Relaxed structures: Fm-3m NaCl(100) on F-43m Li2AgSb(110)

6 cells of NaCl(100) on 3 of Li2AgSb(110), with [011] along [1-1-2]; the film is strained by +2.7% and −3.2% in the plane and +0.3% along its normal. The learned potential PET-MAD placed the film on the substrate, for up to three pairs of terminations. DFT then relaxed up to 6 Å on each side of the interface, with the rest of the substrate held and the rest of the film rigid, and the same atoms of each slab alone.

The interface (30 Ag, 42 Cl, 60 Li, 42 Na and 30 Sb atoms), relaxed in r2SCAN+rVV10:
204
Lattice="4.6549 6.583 0 -9.3098 6.583 0 0 0 56" pbc="T T F"
Sb -4.654 4.939 7.465
Sb 0.001 4.939 7.465
Sb -4.654 11.522 7.465
Li -2.326 3.525 7.562
Li 2.329 3.525 7.562
Li -2.326 10.108 7.562
Li 0.003 1.508 7.796
Li -4.652 8.091 7.796
Li 0.003 8.091 7.796
Ag -6.98 6.361 7.895
Ag -2.325 6.361 7.895
Ag 2.329 6.361 7.895
Sb -2.329 1.697 9.883
Ag -4.655 3.368 9.892
Ag 0 3.368 9.892
Li -4.651 6.456 9.915
Li 0.004 6.456 9.915
Sb -6.984 8.28 9.883
Sb -2.329 8.28 9.883
Ag -4.655 9.951 9.892
Li -4.651 13.039 9.915
Li -2.327 4.828 10.053
Li 2.328 4.828 10.053
Li -2.327 11.411 10.053
Li 0 1.646 12.252
Li -2.327 3.292 12.252
Li 2.327 3.291 12.252
Sb -4.655 4.937 12.252
Sb 0 4.937 12.252
Ag -6.982 6.583 12.252
Ag -2.327 6.583 12.252
Ag 2.327 6.583 12.252
Li -4.655 8.229 12.252
Li 0 8.229 12.252
Li -2.327 9.874 12.252
Sb -4.655 11.52 12.252
Li 0 0 14.58
Sb -2.327 1.646 14.58
Ag -4.655 3.291 14.58
Ag 0 3.292 14.58
Li -6.982 4.937 14.58
Li -2.327 4.937 14.58
Li 2.327 4.937 14.58
Li -4.655 6.583 14.58
Li 0 6.583 14.58
Sb -6.982 8.229 14.58
Sb -2.327 8.229 14.58
Ag -4.655 9.874 14.58
Li 0 1.646 16.907
Li -2.327 3.292 16.907
Li 2.327 3.292 16.907
Sb -4.655 4.937 16.907
Sb 0 4.937 16.907
Ag -6.982 6.583 16.907
Ag -2.327 6.583 16.907
Ag 2.327 6.583 16.907
Li -4.655 8.229 16.907
Li 0 8.229 16.907
Li -2.327 9.874 16.907
Sb -4.655 11.52 16.907
Li 0 0 19.235
Sb -2.327 1.646 19.235
Ag -4.655 3.291 19.235
Ag 0 3.292 19.235
Li -6.982 4.937 19.235
Li -2.327 4.937 19.235
Li 2.327 4.937 19.235
Li -4.655 6.583 19.235
Li 0 6.583 19.235
Sb -6.982 8.229 19.235
Sb -2.327 8.229 19.235
Ag -4.655 9.874 19.235
Li 0 1.646 21.562
Li -2.327 3.292 21.562
Li 2.327 3.292 21.562
Sb -4.655 4.937 21.562
Sb 0 4.937 21.562
Ag -6.982 6.583 21.562
Ag -2.327 6.583 21.562
Ag 2.327 6.583 21.562
Li -4.655 8.229 21.562
Li 0 8.229 21.562
Li -2.327 9.874 21.562
Sb -4.655 11.52 21.562
Li 0 0 23.89
Sb -2.327 1.646 23.89
Ag -4.655 3.291 23.89
Ag 0 3.292 23.89
Li -6.982 4.937 23.89
Li -2.327 4.937 23.89
Li 2.327 4.937 23.89
Li -4.655 6.583 23.89
Li 0 6.583 23.89
Sb -6.982 8.229 23.89
Sb -2.327 8.229 23.89
Ag -4.655 9.874 23.89
Ag -6.955 6.568 26.13
Ag -2.38 6.622 26.134
Li -4.714 8.103 26.142
Li -2.299 3.161 26.196
Li 2.262 3.299 26.181
Sb -0.031 5.029 26.23
Ag 2.346 6.564 26.175
Li -2.322 9.731 26.22
Sb -4.665 4.948 26.325
Li 0 7.96 26.266
Sb -4.637 11.53 26.273
Li 0.029 1.315 26.419
Ag -0.055 3.241 28.248
Li -2.346 4.931 28.282
Ag -4.617 9.631 28.284
Ag -0.044 9.619 28.308
Li -2.443 11.515 28.307
Li 2.499 4.953 28.538
Sb -7.034 8.292 28.462
Sb -2.37 8.089 28.592
Sb 2.343 8.182 28.569
Li -4.83 6.744 28.93
Li -0.021 6.971 29.382
Li 0.063 0.965 29.701
Cl -5.727 5.714 31.318
Cl 2.746 4.705 31.606
Na -6.169 8.521 31.591
Na -0.776 9.533 31.605
Na 0.011 3.977 31.76
Na -3.03 6.365 31.791
Cl -0.299 6.742 31.766
Na 2.314 7.487 31.82
Cl -2.708 3.642 31.911
Na -3.819 11.661 31.901
Cl 0.392 1.216 31.96
Cl -3.496 9.037 32.03
Na 2.739 4.616 34.501
Na -5.78 5.72 34.542
Cl -6.214 8.444 34.548
Na -2.703 3.536 34.602
Cl 0.036 4.077 34.585
Cl -3.091 6.275 34.614
Na -0.378 6.823 34.583
Cl 2.333 7.356 34.611
Cl -0.759 9.573 34.561
Cl -3.845 11.768 34.631
Na 0.393 1.335 34.667
Na -3.483 9.007 34.668
Cl 0.404 1.333 37.388
Cl -2.699 3.527 37.388
Na 0.016 4.076 37.388
Cl 2.731 4.624 37.388
Cl -5.803 5.722 37.388
Na -3.087 6.27 37.388
Cl -0.372 6.819 37.388
Na 2.343 7.367 37.388
Na -6.19 8.465 37.388
Cl -3.475 9.013 37.388
Na -0.76 9.562 37.388
Na -3.863 11.756 37.388
Na 0.404 1.333 40.171
Na -2.699 3.527 40.171
Cl 0.016 4.076 40.171
Na 2.731 4.624 40.171
Na -5.803 5.722 40.171
Cl -3.087 6.27 40.171
Na -0.372 6.819 40.171
Cl 2.343 7.367 40.171
Cl -6.19 8.465 40.171
Na -3.475 9.013 40.171
Cl -0.76 9.562 40.171
Cl -3.863 11.756 40.171
Cl 0.404 1.333 42.954
Cl -2.699 3.527 42.954
Na 0.016 4.076 42.954
Cl 2.731 4.624 42.954
Cl -5.803 5.722 42.954
Na -3.087 6.27 42.954
Cl -0.372 6.819 42.954
Na 2.343 7.367 42.954
Na -6.19 8.465 42.954
Cl -3.475 9.013 42.954
Na -0.76 9.562 42.954
Na -3.863 11.756 42.954
Cl 0.018 4.078 45.724
Cl -3.085 6.272 45.724
Cl 2.346 7.369 45.724
Cl -6.188 8.466 45.724
Cl -0.757 9.563 45.724
Cl -3.861 11.758 45.724
Na 0.414 1.341 45.754
Na -2.689 3.535 45.754
Na 2.742 4.632 45.754
Na -5.792 5.729 45.754
Na -0.361 6.826 45.754
Na -3.465 9.021 45.754
Na 0.018 4.079 48.464
Na -3.085 6.273 48.464
Na 2.345 7.37 48.464
Na -6.188 8.467 48.464
Na -0.758 9.565 48.464
Na -3.861 11.759 48.464
Cl 0.405 1.334 48.571
Cl -2.698 3.529 48.571
Cl 2.733 4.626 48.571
Cl -5.801 5.723 48.571
Cl -0.37 6.82 48.571
Cl -3.474 9.014 48.571

The strained slab of Fm-3m NaCl(100) alone (42 Cl and 42 Na atoms), relaxed in r2SCAN+rVV10:
84
Lattice="4.6549 6.583 0 -9.3098 6.583 0 0 0 30.24" pbc="T T F"
Cl 0.387 1.312 6.728
Cl -2.721 3.503 6.722
Cl 2.707 4.606 6.724
Cl -5.825 5.7 6.731
Cl -0.397 6.799 6.727
Cl -3.501 8.996 6.726
Na -0.007 4.058 6.829
Na -3.118 6.256 6.832
Na 2.322 7.349 6.833
Na -6.22 8.441 6.838
Na -0.781 9.541 6.831
Na -3.887 11.739 6.836
Na 0.387 1.312 9.532
Na -2.721 3.504 9.529
Na 2.703 4.605 9.53
Na -5.828 5.703 9.531
Na -0.395 6.798 9.529
Na -3.492 8.99 9.534
Cl -0.01 4.053 9.565
Cl -3.111 6.248 9.566
Cl 2.323 7.345 9.566
Cl -6.209 8.445 9.569
Cl -0.783 9.542 9.566
Cl -3.887 11.735 9.569
Cl 0.378 1.308 12.335
Cl -2.725 3.502 12.335
Na -0.009 4.051 12.335
Cl 2.706 4.599 12.335
Cl -5.828 5.697 12.335
Na -3.113 6.245 12.335
Cl -0.397 6.794 12.335
Na 2.318 7.342 12.335
Na -6.216 8.44 12.335
Cl -3.501 8.988 12.335
Na -0.785 9.537 12.335
Na -3.889 11.731 12.335
Na 0.378 1.308 15.118
Na -2.725 3.502 15.118
Cl -0.009 4.051 15.118
Na 2.706 4.599 15.118
Na -5.828 5.697 15.118
Cl -3.113 6.245 15.118
Na -0.397 6.794 15.118
Cl 2.318 7.342 15.118
Cl -6.216 8.44 15.118
Na -3.501 8.988 15.118
Cl -0.785 9.537 15.118
Cl -3.889 11.731 15.118
Cl 0.378 1.308 17.902
Cl -2.725 3.502 17.902
Na -0.009 4.051 17.902
Cl 2.706 4.599 17.902
Cl -5.828 5.697 17.902
Na -3.113 6.245 17.902
Cl -0.397 6.794 17.902
Na 2.318 7.342 17.902
Na -6.216 8.44 17.902
Cl -3.501 8.988 17.902
Na -0.785 9.537 17.902
Na -3.889 11.731 17.902
Na 0.389 1.315 20.701
Na -2.714 3.51 20.701
Cl -0.007 4.053 20.672
Na 2.716 4.607 20.701
Na -5.817 5.704 20.701
Cl -3.11 6.247 20.672
Na -0.387 6.801 20.701
Cl 2.32 7.344 20.672
Cl -6.214 8.441 20.672
Na -3.49 8.996 20.701
Cl -0.783 9.539 20.672
Cl -3.886 11.733 20.672
Na -0.007 4.054 23.411
Na -3.111 6.248 23.411
Na 2.32 7.345 23.411
Na -6.214 8.443 23.411
Na -0.783 9.54 23.411
Na -3.886 11.734 23.411
Cl 0.38 1.309 23.518
Cl -2.723 3.503 23.518
Cl 2.707 4.601 23.518
Cl -5.826 5.698 23.518
Cl -0.396 6.795 23.518
Cl -3.499 8.989 23.518
